Relaxed structures: amorphous Sc0.6Ti0.4O1.24N0.31 on 4H-SiC

The learned potential PET-MAD made the insulator by melting and quenching. DFT then relaxed each cell, the stacks only partly.

A periodic stack with two interfaces, and hydrogen caps where the channel is cut (C120H24N14O59Sc24Si120Ti16), relaxed in r2SCAN:
377
Lattice="9.2284 5.328 0 -9.2284 5.328 0 0 0 43.5214" pbc="T T T"
Si -0.023 0.035 0.02
Si -1.523 2.672 0.003
Si -6.172 5.317 0.013
Si 4.608 2.68 0.327
C -3.094 1.792 0.565
C 0.003 1.791 0.647
C 3.06 1.785 0.609
C -4.635 4.448 0.627
C -1.544 4.438 0.64
C -7.717 4.456 0.628
C 1.518 4.465 0.604
C 4.586 4.462 0.62
C 7.678 4.459 0.629
C -3.072 7.103 0.583
C -0.019 7.111 0.635
C 3.058 7.115 0.634
Si -3.078 1.782 2.482
Si -0.003 1.781 2.519
Si 3.069 1.774 2.545
Si -4.617 4.432 2.504
Si -1.538 4.435 2.507
Si 1.528 4.449 2.494
Si 7.695 4.445 2.509
Si 4.608 4.45 2.539
Si -3.069 7.098 2.533
Si 0.002 7.105 2.507
Si 3.069 7.107 2.502
Si 1.533 9.764 2.511
C -1.538 0.888 3.142
C 1.538 0.888 3.142
C -6.152 3.552 3.142
C -3.076 3.552 3.142
C 0 3.552 3.142
C 3.076 3.552 3.142
C 6.152 3.552 3.142
C -4.614 6.216 3.142
C -1.538 6.216 3.142
C 1.538 6.216 3.142
C 4.614 6.216 3.142
C 0 8.88 3.142
Si -1.538 0.888 5.036
Si 1.538 0.888 5.036
Si -6.152 3.552 5.036
Si -3.076 3.552 5.036
Si 0 3.552 5.036
Si 3.076 3.552 5.036
Si 6.152 3.552 5.036
Si -4.614 6.216 5.036
Si -1.538 6.216 5.036
Si 1.538 6.216 5.036
Si 4.614 6.216 5.036
Si 0 8.88 5.036
C -3.076 1.776 5.666
C 0 1.776 5.666
C 3.076 1.776 5.666
C -7.69 4.44 5.666
C -4.614 4.44 5.666
C -1.538 4.44 5.666
C 1.538 4.44 5.666
C 4.614 4.44 5.666
C 7.69 4.44 5.666
C -3.076 7.104 5.666
C 0 7.104 5.666
C 3.076 7.104 5.666
Si -3.076 1.776 7.554
Si 0 1.776 7.554
Si 3.076 1.776 7.554
Si -7.69 4.44 7.554
Si -4.614 4.44 7.554
Si -1.538 4.44 7.554
Si 1.538 4.44 7.554
Si 4.614 4.44 7.554
Si 7.69 4.44 7.554
Si -3.076 7.104 7.554
Si 0 7.104 7.554
Si 3.076 7.104 7.554
C 0 0 8.178
C -4.614 2.664 8.178
C -1.538 2.664 8.178
C 1.538 2.664 8.178
C 4.614 2.664 8.178
C -6.152 5.328 8.178
C -3.076 5.328 8.178
C 0 5.328 8.178
C 3.076 5.328 8.178
C 6.152 5.328 8.178
C -1.538 7.992 8.178
C 1.538 7.992 8.178
Si 0 0 10.071
Si -4.614 2.664 10.071
Si -1.538 2.664 10.071
Si 1.538 2.664 10.071
Si 4.614 2.664 10.071
Si -6.152 5.328 10.071
Si -3.076 5.328 10.071
Si 0 5.328 10.071
Si 3.076 5.328 10.071
Si 6.152 5.328 10.071
Si -1.538 7.992 10.071
Si 1.538 7.992 10.071
C -3.076 1.776 10.702
C 0 1.776 10.702
C 3.076 1.776 10.702
C -7.69 4.44 10.702
C -4.614 4.44 10.702
C -1.538 4.44 10.702
C 1.538 4.44 10.702
C 4.614 4.44 10.702
C 7.69 4.44 10.702
C -3.076 7.104 10.702
C 0 7.104 10.702
C 3.076 7.104 10.702
H -3.076 1.776 11.772
H 0 1.776 11.772
H 3.076 1.776 11.772
H -7.69 4.44 11.772
H -4.614 4.44 11.772
H -1.538 4.44 11.772
H 1.538 4.44 11.772
H 4.614 4.44 11.772
H 7.69 4.44 11.772
H -3.076 7.104 11.772
H 0 7.104 11.772
H 3.076 7.104 11.772
H -3.076 1.776 15.632
H 0 1.776 15.632
H 3.076 1.776 15.632
H -7.69 4.44 15.632
H -4.614 4.44 15.632
H -1.538 4.44 15.632
H 1.538 4.44 15.632
H 4.614 4.44 15.632
H 7.69 4.44 15.632
H -3.076 7.104 15.632
H 0 7.104 15.632
H 3.076 7.104 15.632
C -3.076 1.776 16.702
C 0 1.776 16.702
C 3.076 1.776 16.702
C -7.69 4.44 16.702
C -4.614 4.44 16.702
C -1.538 4.44 16.702
C 1.538 4.44 16.702
C 4.614 4.44 16.702
C 7.69 4.44 16.702
C -3.076 7.104 16.702
C 0 7.104 16.702
C 3.076 7.104 16.702
Si 0 0 17.333
Si -4.614 2.664 17.333
Si -1.538 2.664 17.333
Si 1.538 2.664 17.333
Si 4.614 2.664 17.333
Si -6.152 5.328 17.333
Si -3.076 5.328 17.333
Si 0 5.328 17.333
Si 3.076 5.328 17.333
Si 6.152 5.328 17.333
Si -1.538 7.992 17.333
Si 1.538 7.992 17.333
C 0 0 19.227
C -4.614 2.664 19.227
C -1.538 2.664 19.227
C 1.538 2.664 19.227
C 4.614 2.664 19.227
C -6.152 5.328 19.227
C -3.076 5.328 19.227
C 0 5.328 19.227
C 3.076 5.328 19.227
C 6.152 5.328 19.227
C -1.538 7.992 19.227
C 1.538 7.992 19.227
Si -3.076 1.776 19.85
Si 0 1.776 19.85
Si 3.076 1.776 19.85
Si -7.69 4.44 19.85
Si -4.614 4.44 19.85
Si -1.538 4.44 19.85
Si 1.538 4.44 19.85
Si 4.614 4.44 19.85
Si 7.69 4.44 19.85
Si -3.076 7.104 19.85
Si 0 7.104 19.85
Si 3.076 7.104 19.85
C -3.076 1.776 21.738
C 0 1.776 21.738
C 3.076 1.776 21.738
C -7.69 4.44 21.738
C -4.614 4.44 21.738
C -1.538 4.44 21.738
C 1.538 4.44 21.738
C 4.614 4.44 21.738
C 7.69 4.44 21.738
C -3.076 7.104 21.738
C 0 7.104 21.738
C 3.076 7.104 21.738
Si -1.538 0.888 22.369
Si 1.538 0.888 22.369
Si -6.152 3.552 22.369
Si -3.076 3.552 22.369
Si 0 3.552 22.369
Si 3.076 3.552 22.369
Si 6.152 3.552 22.369
Si -4.614 6.216 22.369
Si -1.538 6.216 22.369
Si 1.538 6.216 22.369
Si 4.614 6.216 22.369
Si 0 8.88 22.369
C -1.538 0.888 24.262
C 1.538 0.888 24.262
C -6.152 3.552 24.262
C -3.076 3.552 24.262
C 0 3.552 24.262
C 3.076 3.552 24.262
C 6.152 3.552 24.262
C -4.614 6.216 24.262
C -1.538 6.216 24.262
C 1.538 6.216 24.262
C 4.614 6.216 24.262
C 0 8.88 24.262
Si 0.002 1.768 24.897
Si -4.612 4.44 24.893
Si -1.541 4.433 24.877
Si 1.545 4.429 24.885
Si 4.617 4.435 24.898
Si 7.69 4.441 24.885
Si -6.145 7.096 24.905
Si -3.076 7.103 24.902
Si -0.001 7.108 24.88
Si 3.079 7.105 24.899
Si 6.158 7.098 24.892
Si 1.538 9.767 24.895
C 0.011 1.749 26.793
C -4.591 4.426 26.785
C -1.536 4.412 26.765
C 1.555 4.405 26.773
C 4.625 4.425 26.792
C 7.689 4.439 26.765
C -6.126 7.071 26.79
C -3.06 7.096 26.803
C 0 7.099 26.754
C 3.092 7.098 26.798
C 6.179 7.084 26.789
C 1.542 9.753 26.774
Si 0.006 5.311 27.301
Si -1.505 2.642 27.403
Si 1.565 2.607 27.41
Si -4.581 2.651 27.395
Si -6.146 5.281 27.432
Si -3.053 5.318 27.389
Si 3.088 5.31 27.376
Si 6.158 5.308 27.405
Si -1.521 8.008 27.384
Si 1.53 7.984 27.429
Si 0.006 10.615 27.43
Si -4.607 7.977 27.48
O -0.003 5.302 28.926
O 1.586 2.411 29.037
O -4.389 2.687 29.036
O 3.059 5.306 29.035
O -1.568 8.166 29.037
O -1.456 2.648 29.086
O -2.993 5.314 29.071
O 6.137 5.335 29.089
N 1.481 7.971 29.131
N 4.631 2.675 29.19
N -6.148 5.141 29.158
N -0.068 10.495 29.162
Sc 1.464 6.129 30.04
Sc -2.903 7.164 30.247
Sc -3.023 1.781 30.285
Sc -4.578 4.342 30.266
Sc -1.27 4.502 30.333
Sc 4.487 4.481 30.341
Sc -6.135 6.976 30.26
Ti 1.721 9.476 30.252
Ti -1.289 9.699 30.328
Sc 0.145 1.677 30.418
N 0.366 3.641 31.158
O -7.622 5.94 31.214
O -1.103 6.288 31.238
O 6.238 3.606 31.296
O 7.664 6.033 31.288
O 3.079 8.625 31.289
O -2.945 3.62 31.366
N -4.261 6.183 31.615
O 4.968 6.198 31.566
O 0.037 9.069 31.568
O 2.384 5.675 31.736
O 3.446 3.207 31.751
Ti 1.557 3.897 32.432
Ti 3.357 7.191 32.715
Ti -4.515 7.679 32.826
Sc -3.508 4.742 33.103
Sc 6.232 5.565 33.101
Sc -0.324 6.561 33.067
O 1.448 2.278 33.368
Ti 0.242 9.678 33.429
O -5.034 3.455 33.635
O 1.837 7.302 33.595
O 0.617 4.912 33.686
O 5.594 3.713 33.876
O -2.085 5.939 33.883
O 8.187 5.445 34.037
O 4.46 6.309 34.104
O -5.249 6.634 34.138
O -2.459 2.142 34.157
O -0.351 8.225 34.28
O -7.501 4.588 34.453
Ti 2.245 2.004 34.972
Ti -3.967 2.46 35.041
O 3.046 3.589 35.239
Ti -5.768 4.862 35.406
N -3.736 4.509 35.459
Sc 1.188 4.606 35.568
Sc 1.416 7.964 35.588
Sc -1.233 1.237 35.785
Ti -2.31 5.74 35.785
O 0.468 2.6 35.858
Sc 5.142 3.602 35.858
O -0.372 5.69 36.189
O 2.29 6.252 36.315
N -6.638 6.184 36.547
O -3.147 7.234 36.487
N -6.023 3.524 36.622
O 6.807 4.776 36.562
N -3.185 2.013 36.785
O 0.389 8.64 37.142
O -0.09 0.508 37.345
O 4.365 4.65 37.436
O -2.246 4.945 37.54
Sc -3.941 3.835 37.726
O 1.648 4.135 37.656
Sc 1.086 2.093 37.847
Sc -7.354 4.595 37.909
Ti 2.759 5.632 37.919
Ti -1.153 9.479 37.895
Ti 5.711 5.939 37.979
Sc -0.208 4.982 38.245
Sc -2.989 6.663 38.537
O -4.599 5.558 38.86
O 4.157 6.605 38.922
N -2.182 8.446 39.026
O 7.148 5.709 39.085
O 1.429 6.275 39.231
N -0.188 3.202 39.417
O 1.391 0.925 39.582
O -1.376 5.817 39.645
O -3.14 3.541 39.691
O -6.435 3.736 39.68
O 0.119 9.239 39.702
Sc -4.693 4.58 40.636
Sc -0.141 7.104 40.59
Ti 0.3 2.019 40.696
Ti -1.804 4.223 40.725
Sc 7.392 4.43 40.66
Sc 3.079 7.001 40.656
Ti 1.481 9.702 40.85
N -3.058 5.142 41.797
N 1.453 8.048 41.789
O 4.396 8.072 41.844
O -0.036 0.106 41.861
O -1.309 2.678 41.874
O 1.528 2.678 41.894
O 6.097 5.21 41.891
O -6.256 5.306 41.896
O -0.174 5.411 41.863
O 3.068 5.454 41.865
O -1.484 8.065 41.878
Si 1.517 2.708 43.513
Si -3.081 5.287 43.477
Si -0.035 5.346 43.482
Si 6.136 5.333 43.484
Si 3.035 5.36 43.465
Si -1.522 8.02 43.509
Si 1.514 7.993 43.509
Si 4.568 8.006 43.469
